Relaxed structures from a DFT study of an ordered monolayer of the thiol C11H22S (R-SH → RS* + H*, R = undec-10-enyl, H* on a surface anion) on bare anatase TiO2(101)

They can include metastable forms, forms that only their symmetry keeps from distorting, and reference structures, such as a clean host or a free molecule. Many lattices were held, and may come from another functional. Learned potentials proposed many of the starting structures, and made any amorphous part.

A slab (11 C, 22 H, 32 O, 1 S and 16 Ti atoms), relaxed in rev-vdW-DF2 with the first 12 atoms held:
82
Lattice="1.8875 5.1237 0 -7.5501 0 0 0 0 48" pbc="T T F"
O -3.777 1.525 1
O -0.002 1.525 1
O -5.664 3.627 1.66
O -1.889 3.627 1.66
Ti -3.776 3.12 1.878
Ti -0.001 3.12 1.878
Ti -3.777 0.345 2.408
Ti -0.002 0.345 2.408
O -3.777 5.083 2.402
O -0.002 5.083 2.402
O -3.776 2.171 3.378
O -0.001 2.171 3.378
O -5.668 5.034 4.487
O -1.889 5.037 4.475
Ti -0.004 1.645 5.319
Ti -3.779 1.664 5.338
O -5.668 2.072 5.395
O -1.888 2.068 5.397
O -3.778 3.564 5.981
O -0.004 3.57 5.988
Ti -1.887 3.951 6.041
Ti -5.67 3.926 6.09
O -3.79 0.629 6.89
O 0.013 0.631 6.894
O -1.903 3.548 8.02
O -5.664 3.542 8.057
Ti -0.004 0.206 8.808
Ti -3.777 0.229 8.862
O -1.889 0.617 8.908
O -5.669 0.608 8.968
O -3.783 2.094 9.545
O -0.004 2.104 9.532
Ti -1.883 2.506 9.57
Ti -5.677 2.451 9.719
O -5.669 4.314 10.435
O -1.867 4.276 10.422
O -1.908 2.048 11.533
O -5.686 2.123 11.652
Ti -5.66 3.935 12.319
O -3.764 4.382 12.423
Ti -1.881 3.907 12.454
O 0.001 4.285 12.463
Ti -1.889 1.128 13.064
O -3.747 0.585 13.346
O -0.029 0.635 13.279
Ti -5.663 0.982 13.398
O -1.914 2.757 13.915
O -5.51 2.878 14.003
H -5.084 3.328 14.782
S -5.957 0.157 15.602
H -3.179 1.518 15.781
H -1.927 4.199 15.799
C -2.468 4.931 16.418
C -3.479 1.02 16.721
H -0.83 2.073 16.806
H 0.159 4.887 16.971
H -4.051 1.769 17.297
H -2.743 4.428 17.362
C -2.239 0.586 17.511
C -1.23 1.704 17.771
H -6.106 2.573 17.873
H -7.162 0.343 18.222
H -1.736 2.564 18.251
H -2.565 0.153 18.478
C -0.072 1.249 18.659
C -6.55 2.319 18.857
H 0.529 3.25 19.225
H -3.937 3.314 19.197
H -4.931 0.995 19.442
H -0.474 0.943 19.646
C -5.452 1.892 19.831
C -4.434 2.992 20.132
H -4.967 3.884 20.514
H -5.92 1.573 20.783
H -2.786 1.712 20.764
C -3.371 2.564 21.155
H -0.588 2.716 21.259
C -1.119 3.624 21.558
C -2.453 3.68 21.553
H -0.509 4.475 21.872
H -2.947 4.61 21.867
H -3.898 2.194 22.058
